Relaxed crystal structures

CaAgSeF (P4/nmm), relaxed in r2SCAN+rVV10:
{"group": "P4/nmm", "origin": 2, "cell": {"a": 3.971, "c": 9.154}, "sites": [["Ag", "2a", 0.75, 0.25, 0], ["Ca", "2c", 0.25, 0.25, 0.3617], ["Se", "2c", 0.25, 0.25, 0.789], ["F", "2b", 0.75, 0.25, 0.5]]}

LaAgOSe (P4/nmm), relaxed in r2SCAN+rVV10:
{"group": "P4/nmm", "origin": 2, "cell": {"a": 4.113, "c": 9.317}, "sites": [["Ag", "2a", 0.75, 0.25, 0], ["La", "2c", 0.25, 0.25, 0.3703], ["O", "2b", 0.75, 0.25, 0.5], ["Se", "2c", 0.25, 0.25, 0.8029]]}
